Relaxed structures from a DFT study of H at the Σ5 (210)[001] symmetric tilt grain boundary in fcc Ir

They can include metastable forms and reference structures, such as a clean host or a free molecule. Learned potentials proposed many of the starting structures, and made any amorphous part.

A bicrystal and its third vector (HIr150), relaxed in r2SCAN:
151
Lattice="9.6125 4.2988 0.0015 0 8.5976 0.0023 0.0008 0.0072 26.6097" pbc="T T T"
Ir -0.001 0.471 1.172
Ir 1.922 4.77 1.172
Ir 5.767 4.77 1.173
Ir 3.845 9.069 1.176
Ir 7.69 9.069 1.173
Ir 0 3.011 1.838
Ir 3.845 3.011 1.839
Ir 1.922 7.31 1.837
Ir 5.767 7.309 1.839
Ir 7.69 11.608 1.839
Ir 1.922 1.29 2.749
Ir 0 5.59 2.747
Ir 3.844 5.59 2.748
Ir 7.689 5.589 2.749
Ir 5.767 9.888 2.749
Ir 1.922 3.85 3.642
Ir 5.767 3.85 3.64
Ir 0 8.149 3.642
Ir 3.845 8.149 3.643
Ir 7.69 8.149 3.643
Ir 0 2.15 4.45
Ir 1.922 6.45 4.45
Ir 3.845 2.15 4.451
Ir 5.767 6.449 4.451
Ir 7.689 10.748 4.451
Ir 3.845 4.727 5.324
Ir 7.689 4.726 5.326
Ir 1.922 9.024 5.328
Ir 5.768 9.025 5.326
Ir 9.611 9.026 5.324
Ir 1.922 3.011 6.223
Ir 5.766 3.01 6.226
Ir -0.001 7.309 6.229
Ir 3.845 7.309 6.23
Ir 7.69 7.309 6.229
Ir -0.001 1.305 7.005
Ir 1.922 5.605 7.003
Ir 5.768 5.605 7.007
Ir 3.845 9.902 7.009
Ir 7.689 9.904 7.008
Ir 0 3.888 7.908
Ir 3.843 3.888 7.908
Ir 7.691 3.887 7.91
Ir 1.922 8.186 7.911
Ir 5.767 8.186 7.911
Ir 1.923 2.169 8.776
Ir -0.001 6.463 8.785
Ir 3.844 6.463 8.786
Ir 7.69 6.461 8.784
Ir 5.766 10.761 8.784
Ir 0.006 0.466 9.598
Ir 1.922 4.762 9.588
Ir 5.766 4.762 9.595
Ir 3.842 9.061 9.6
Ir 7.69 9.062 9.596
Ir 3.842 3.029 10.479
Ir 1.921 7.319 10.492
Ir 5.772 7.319 10.483
Ir 9.612 7.327 10.483
Ir 7.686 11.619 10.486
Ir 1.91 1.297 11.388
Ir 3.846 5.597 11.398
Ir 7.687 5.597 11.398
Ir 5.772 9.895 11.393
Ir 9.61 9.899 11.399
Ir 5.765 3.84 12.064
Ir 1.918 3.865 12.071
Ir 3.862 8.124 12.067
Ir 7.69 8.138 12.067
Ir 9.601 12.434 12.071
H 2.257 1.366 13.273
Ir 3.891 2.117 13.275
Ir 1.926 6.402 13.274
Ir 5.77 6.392 13.275
Ir 9.568 6.422 13.275
Ir 7.689 10.691 13.275
Ir 5.77 3.839 14.481
Ir 1.923 3.864 14.478
Ir 3.866 8.123 14.482
Ir 7.694 8.138 14.483
Ir 9.605 12.433 14.478
Ir 0.001 5.6 15.148
Ir 1.913 1.297 15.161
Ir 3.849 5.597 15.151
Ir 7.69 5.597 15.151
Ir 5.775 9.895 15.156
Ir 0.003 3.029 16.065
Ir 3.846 3.029 16.07
Ir 1.925 7.319 16.054
Ir 5.776 7.32 16.067
Ir 7.69 11.619 16.063
Ir 0.01 0.466 16.948
Ir 1.925 4.762 16.959
Ir 5.769 4.762 16.954
Ir 3.845 9.061 16.953
Ir 7.694 9.061 16.953
Ir 1.927 2.168 17.773
Ir 0.003 6.463 17.761
Ir 3.848 6.463 17.763
Ir 7.694 6.461 17.764
Ir 5.77 10.761 17.765
Ir 0.004 3.888 18.639
Ir 3.847 3.888 18.641
Ir 7.694 3.888 18.634
Ir 1.926 8.186 18.636
Ir 5.77 8.186 18.638
Ir 0.003 1.304 19.541
Ir 1.925 5.604 19.543
Ir 5.771 5.604 19.542
Ir 3.849 9.902 19.545
Ir 7.693 9.904 19.541
Ir 1.926 3.01 20.325
Ir 5.769 3.009 20.317
Ir 0.003 7.308 20.316
Ir 3.848 7.308 20.318
Ir 7.694 7.308 20.318
Ir 0.002 4.727 21.224
Ir 3.849 4.727 21.225
Ir 7.692 4.726 21.223
Ir 1.926 9.024 21.226
Ir 5.771 9.025 21.224
Ir 0.003 2.15 22.097
Ir 3.849 2.15 22.099
Ir 1.926 6.449 22.097
Ir 5.771 6.448 22.099
Ir 7.693 10.748 22.098
Ir 1.925 3.849 22.905
Ir 5.77 3.849 22.903
Ir 0.003 8.148 22.903
Ir 3.848 8.148 22.905
Ir 7.693 8.148 22.905
Ir 1.926 1.291 23.799
Ir 0.003 5.591 23.799
Ir 3.848 5.591 23.801
Ir 7.693 5.59 23.8
Ir 5.771 9.889 23.8
Ir 0.003 3.013 24.708
Ir 3.848 3.013 24.71
Ir 1.925 7.312 24.709
Ir 5.771 7.311 24.71
Ir 7.693 11.61 24.71
Ir 0.003 0.469 25.375
Ir 1.926 4.768 25.375
Ir 5.771 4.768 25.377
Ir 3.849 9.067 25.379
Ir 7.694 9.066 25.376
Ir 1.924 2.217 26.583
Ir 0.002 6.517 26.582
Ir 3.846 6.518 26.583
Ir 7.693 6.517 26.583
Ir 5.769 10.815 26.583

A bicrystal and its third vector (HIr60), relaxed in r2SCAN:
61
Lattice="5.7675 4.2988 0.0023 -1.9225 4.2988 0.0023 0.0002 0.0142 26.6364" pbc="T T T"
Ir 0.004 0.484 1.172
Ir 1.925 4.783 1.176
Ir 0.002 3.022 1.841
Ir 3.847 3.022 1.842
Ir 3.847 5.601 2.748
Ir 0.003 5.601 2.751
Ir 1.924 3.862 3.643
Ir 3.846 8.162 3.642
Ir 0.001 2.162 4.451
Ir 1.924 6.46 4.455
Ir 0.001 4.738 5.328
Ir 3.846 4.738 5.326
Ir 1.923 3.023 6.224
Ir 3.847 7.322 6.229
Ir 0.001 1.316 7.008
Ir 1.924 5.616 7.012
Ir 0 3.898 7.91
Ir 3.846 3.9 7.912
Ir 1.922 2.178 8.778
Ir 3.847 6.473 8.785
Ir 0.006 0.474 9.604
Ir 1.921 4.771 9.6
Ir -0.001 3.033 10.49
Ir 3.843 3.036 10.475
Ir -0.013 5.598 11.395
Ir 3.846 5.602 11.393
Ir 1.936 3.854 12.08
Ir 3.834 8.136 12.078
Ir -0.043 2.116 13.287
H 0.312 5.675 13.287
Ir 1.957 6.415 13.292
Ir 1.936 3.85 14.498
Ir 3.835 8.132 14.5
Ir -0.012 5.595 15.187
Ir 3.846 5.598 15.184
Ir 0 3.029 16.082
Ir 3.844 3.032 16.102
Ir 0.006 0.469 16.968
Ir 1.922 4.766 16.982
Ir 1.923 2.173 17.798
Ir 3.847 6.468 17.791
Ir 0.001 3.894 18.663
Ir 3.847 3.895 18.666
Ir 0.001 1.311 19.565
Ir 1.924 5.611 19.57
Ir 3.847 7.316 20.346
Ir 1.923 3.017 20.35
Ir 0.001 4.733 21.254
Ir 3.847 4.733 21.251
Ir 0.002 2.156 22.122
Ir 1.924 6.455 22.127
Ir 1.925 3.856 22.932
Ir 3.846 8.156 22.932
Ir 0.003 5.598 23.83
Ir 3.848 5.598 23.828
Ir 0.002 3.022 24.732
Ir 3.847 3.022 24.735
Ir 0.004 0.475 25.402
Ir 1.925 4.775 25.407
Ir 1.924 2.234 26.614
Ir 3.848 6.533 26.614

A bicrystal and its third vector (HIr30), relaxed in r2SCAN:
31
Lattice="3.845 0 0 1.9225 4.2988 0.0011 0.0001 0.0071 26.6671" pbc="T T T"
Ir 3.845 0.48 1.174
Ir 3.845 3.017 1.843
Ir 1.922 1.297 2.749
Ir 1.922 3.858 3.643
Ir 3.845 2.156 4.452
Ir 1.922 0.432 5.325
Ir 1.922 3.016 6.224
Ir 3.846 1.312 7.011
Ir 3.845 3.894 7.91
Ir 1.923 2.169 8.777
Ir 3.848 0.463 9.606
Ir 3.844 3.028 10.477
Ir 1.912 1.287 11.391
Ir 1.925 3.828 12.087
H 2.237 1.333 13.297
Ir 3.839 2.128 13.306
Ir 1.925 3.827 14.522
Ir 1.912 1.287 15.218
Ir 3.843 3.027 16.132
Ir 3.848 0.462 17.003
Ir 1.923 2.168 17.831
Ir 3.845 3.894 18.698
Ir 3.846 1.311 19.598
Ir 1.922 3.015 20.384
Ir 1.922 0.432 21.283
Ir 3.845 2.155 22.156
Ir 1.922 3.856 22.964
Ir 1.922 1.297 23.859
Ir 3.845 3.018 24.766
Ir 3.844 0.477 25.435
Ir 1.922 2.222 26.641
